Relaxed structures: I4/mmm TiGa3(001) on Aem2 Bi2TeO5(100)

3 cells of TiGa3(001) on 1 of Bi2TeO5(100), with [110] along [001]; the film is strained by +3.6% and +3.3% in the plane and −2.0% along its normal. The learned potential PET-MAD placed the film on the substrate, for up to three pairs of terminations. DFT then relaxed up to 6 Å on each side of the interface, with the rest of the substrate held and the rest of the film rigid, and the same atoms of each slab alone.

The interface (16 Bi, 27 Ga, 40 O, 8 Te and 9 Ti atoms), relaxed in r2SCAN+rVV10:
100
Lattice="5.4944 0 0 2.7472 8.2197 0 0 0 48" pbc="T T F"
O 1.599 2.393 6.895
O 7.108 5.812 6.897
Bi 5.737 4.11 7.478
Te 2.973 1.324 7.592
Te 2.977 6.899 7.59
O 4.063 2.601 8.433
O 4.079 5.635 8.436
O 2.122 0.672 9.123
O 7.615 7.555 9.117
O 6.392 4.103 9.416
Bi 2.832 4.109 10.455
Bi 5.724 1.394 10.58
Bi 5.723 6.827 10.581
O 1.771 2.643 11.632
O 7.265 5.577 11.632
O 1.351 0 11.841
O 4.098 0 11.841
O 4.518 2.643 12.051
O 4.518 5.577 12.051
Bi 2.979 1.397 13.104
Bi 2.979 6.823 13.104
Bi 5.573 4.11 13.23
O 3.633 4.11 14.251
O 4.872 0.735 14.573
O 4.872 7.485 14.573
O 1.323 2.611 15.253
O 6.817 5.608 15.253
Te 5.772 1.31 16.097
Te 5.772 6.91 16.097
Bi 2.903 4.11 16.18
O 4.426 2.386 16.845
O 4.426 5.833 16.845
O 1.679 2.386 18.359
O 7.174 5.833 18.359
Bi 5.65 4.11 19.024
Te 3.025 1.31 19.107
Te 3.025 6.91 19.107
O 4.07 2.611 19.951
O 4.07 5.608 19.951
O 2.125 0.735 20.631
O 7.62 7.485 20.631
O 6.38 4.11 20.953
Bi 2.825 4.11 21.974
Bi 5.727 1.397 22.1
Bi 5.727 6.823 22.1
O 1.771 2.643 23.153
O 7.265 5.577 23.153
O 1.351 0 23.363
O 4.098 0 23.363
O 4.487 2.589 23.516
O 4.506 5.559 23.622
Bi 2.971 1.513 24.635
Bi 2.877 6.862 24.575
Bi 5.435 4.072 24.822
O 3.418 3.657 25.593
O 6.747 5.821 26.223
O 4.823 0.732 26.42
O 4.108 6.13 26.813
O 1.16 2.637 27.058
Bi 2.683 4.242 27.494
Te 5.704 6.822 27.491
Te 5.658 1.295 28.018
O 4.165 2.64 28.469
O 6.045 5.32 28.659
Ga 3.557 0.108 30.342
Ti 3.798 2.794 30.35
Ti 0.817 0.203 30.44
Ti 6.363 5.622 30.486
Ga 1.077 2.886 30.602
Ga 3.592 5.635 30.552
Ga 2.295 1.492 32.608
Ga 5.029 1.52 32.581
Ga 5.039 4.245 32.633
Ga 2.297 4.274 32.648
Ga 5.006 7.016 32.581
Ga 7.754 7.059 32.59
Ga 0.906 0.157 34.736
Ti 3.654 0.155 34.712
Ti 6.409 2.9 34.726
Ti 3.654 5.629 34.714
Ga 3.662 2.884 34.761
Ga 6.403 5.643 34.762
Ga 2.288 1.52 36.871
Ga 5.035 1.522 36.867
Ga 2.288 4.262 36.867
Ga 5.035 4.26 36.871
Ga 5.035 7.002 36.867
Ga 7.782 7 36.871
Ti 0.91 0.147 38.938
Ti 3.657 2.887 38.938
Ti 6.404 5.627 38.938
Ga 3.659 0.149 38.996
Ga 6.406 2.889 38.996
Ga 3.659 5.629 38.996
Ga 2.288 1.522 41.092
Ga 5.033 1.527 41.092
Ga 2.285 4.267 41.092
Ga 5.035 4.262 41.092
Ga 5.033 7.007 41.092
Ga 7.783 7.002 41.092

The strained slab of I4/mmm TiGa3(001) alone (27 Ga and 9 Ti atoms), relaxed in r2SCAN+rVV10:
36
Lattice="5.4944 0 0 2.7472 8.2197 0 0 0 24" pbc="T T F"
Ga 3.71 0.109 6.649
Ga 0.962 2.845 6.63
Ga 3.708 5.591 6.588
Ti 0.963 0.104 6.929
Ti 3.708 2.849 6.928
Ti 6.455 5.594 6.925
Ga 5.084 1.487 8.944
Ga 2.339 4.223 8.938
Ga 5.08 4.223 8.95
Ga 2.342 6.952 8.949
Ga 5.077 6.954 8.938
Ga 2.333 1.485 8.956
Ga 0.96 0.11 11.047
Ti 3.707 0.112 11.144
Ti 0.96 2.849 11.143
Ga 3.707 2.853 11.057
Ti 3.707 5.593 11.142
Ga 6.455 5.592 11.051
Ga 2.336 1.482 13.263
Ga 5.083 1.484 13.26
Ga 2.336 4.224 13.26
Ga 5.083 4.222 13.263
Ga 2.336 6.962 13.263
Ga 5.083 6.964 13.26
Ti 0.958 0.109 15.331
Ti 3.705 2.849 15.331
Ti 6.452 5.589 15.331
Ga 3.707 0.111 15.389
Ga 0.96 2.851 15.389
Ga 3.707 5.591 15.389
Ga 2.336 1.484 17.485
Ga 5.081 1.489 17.485
Ga 2.333 4.229 17.485
Ga 5.083 4.224 17.485
Ga 2.336 6.964 17.485
Ga 5.081 6.969 17.485

The interface (16 Bi, 27 Ga, 40 O, 8 Te and 9 Ti atoms), relaxed in r2SCAN+rVV10:
100
Lattice="5.4944 0 0 2.7472 8.2197 0 0 0 48" pbc="T T F"
O 1.599 2.393 6.862
O 7.108 5.812 6.864
Bi 5.737 4.11 7.445
Te 2.973 1.324 7.558
Te 2.977 6.899 7.556
O 4.063 2.601 8.4
O 4.079 5.635 8.402
O 2.122 0.672 9.09
O 7.615 7.555 9.084
O 6.392 4.103 9.382
Bi 2.832 4.109 10.422
Bi 5.724 1.394 10.547
Bi 5.723 6.827 10.548
O 1.771 2.643 11.599
O 7.265 5.577 11.599
O 1.351 0 11.808
O 4.098 0 11.808
O 4.518 2.643 12.018
O 4.518 5.577 12.018
Bi 2.979 1.397 13.071
Bi 2.979 6.823 13.071
Bi 5.573 4.11 13.196
O 3.633 4.11 14.217
O 4.872 0.735 14.54
O 4.872 7.485 14.54
O 1.323 2.611 15.22
O 6.817 5.608 15.22
Te 5.772 1.31 16.064
Bi 2.903 4.11 16.146
Te 5.772 6.91 16.064
O 4.426 2.386 16.811
O 4.426 5.833 16.811
O 1.679 2.386 18.326
O 7.174 5.833 18.326
Bi 5.65 4.11 18.991
Te 3.025 1.31 19.074
Te 3.025 6.91 19.074
O 4.07 2.611 19.918
O 4.07 5.608 19.918
O 2.125 0.735 20.598
O 7.62 7.485 20.598
O 6.38 4.11 20.92
Bi 2.825 4.11 21.941
Bi 5.727 1.397 22.067
Bi 5.727 6.823 22.067
O 1.771 2.643 23.12
O 7.265 5.577 23.12
O 1.351 0 23.329
O 4.098 0 23.329
O 4.515 2.619 23.538
O 4.515 5.6 23.539
Bi 2.965 1.407 24.578
Bi 2.965 6.814 24.578
Bi 5.553 4.109 24.72
O 3.591 4.107 25.67
O 4.697 0.681 26.279
O 4.698 7.535 26.274
O 1.243 2.582 26.596
O 6.738 5.638 26.594
Bi 2.758 4.11 27.575
Te 5.787 1.32 27.658
Te 5.789 6.902 27.653
O 4.49 2.564 28.398
O 4.494 5.658 28.397
Ga 1.78 2.744 30.444
Ga 4.557 2.695 30.376
Ga 4.559 5.526 30.376
Ga 1.917 0.09 30.535
Ga 7.279 5.477 30.452
Ga 7.408 8.129 30.527
Ti 3.281 4.112 32.394
Ti 5.929 1.381 32.514
Ga 6.028 4.109 32.526
Ti 5.929 6.84 32.517
Ga 3.188 1.372 32.557
Ga 3.185 6.852 32.561
Ga 4.586 0.019 34.643
Ga 1.838 2.734 34.635
Ga 4.577 2.756 34.624
Ga 1.838 5.488 34.63
Ga 4.58 5.466 34.631
Ga 4.588 8.205 34.636
Ti 3.209 1.371 36.749
Ti 5.957 4.111 36.749
Ti 3.209 6.851 36.749
Ga 0.462 1.372 36.818
Ga 3.209 4.112 36.818
Ga 5.956 6.852 36.818
Ga 1.846 0.006 38.953
Ga 1.844 2.738 38.955
Ga 4.593 2.746 38.953
Ga 1.846 5.486 38.953
Ga 4.591 5.478 38.955
Ga 7.339 8.218 38.955
Ti 0.469 1.364 40.983
Ti 3.216 4.104 40.983
Ti 5.964 6.844 40.983
Ga 3.215 1.362 41.159
Ga 5.963 4.102 41.159
Ga 3.215 6.842 41.159

The strained slab of I4/mmm TiGa3(001) alone (27 Ga and 9 Ti atoms), relaxed in r2SCAN+rVV10:
36
Lattice="5.4944 0 0 2.7472 8.2197 0 0 0 24" pbc="T T F"
Ga 4.579 0.004 6.65
Ga 1.832 2.744 6.649
Ga 4.579 5.484 6.649
Ga 1.832 0.004 6.652
Ga 4.579 2.744 6.651
Ga 7.326 5.484 6.652
Ti 5.952 1.374 8.718
Ti 3.205 4.114 8.718
Ti 5.952 6.854 8.718
Ga 3.205 1.374 8.766
Ga 5.952 4.114 8.766
Ga 3.205 6.854 8.767
Ga 1.832 0.004 10.837
Ga 4.579 0.004 10.843
Ga 1.832 2.744 10.843
Ga 4.579 2.744 10.837
Ga 4.579 5.483 10.843
Ga 7.326 5.484 10.837
Ti 3.204 1.374 12.958
Ga 5.951 1.375 13.028
Ga 3.204 4.115 13.028
Ti 5.951 4.114 12.958
Ti 3.204 6.854 12.958
Ga 5.951 6.855 13.028
Ga 1.84 0.009 15.163
Ga 4.586 0.001 15.164
Ga 1.839 2.741 15.164
Ga 4.588 2.749 15.163
Ga 1.84 5.489 15.163
Ga 4.586 5.481 15.164
Ti 0.464 1.367 17.193
Ti 3.211 4.107 17.193
Ti 5.958 6.847 17.193
Ga 3.21 1.365 17.368
Ga 5.957 4.105 17.368
Ga 3.21 6.845 17.368
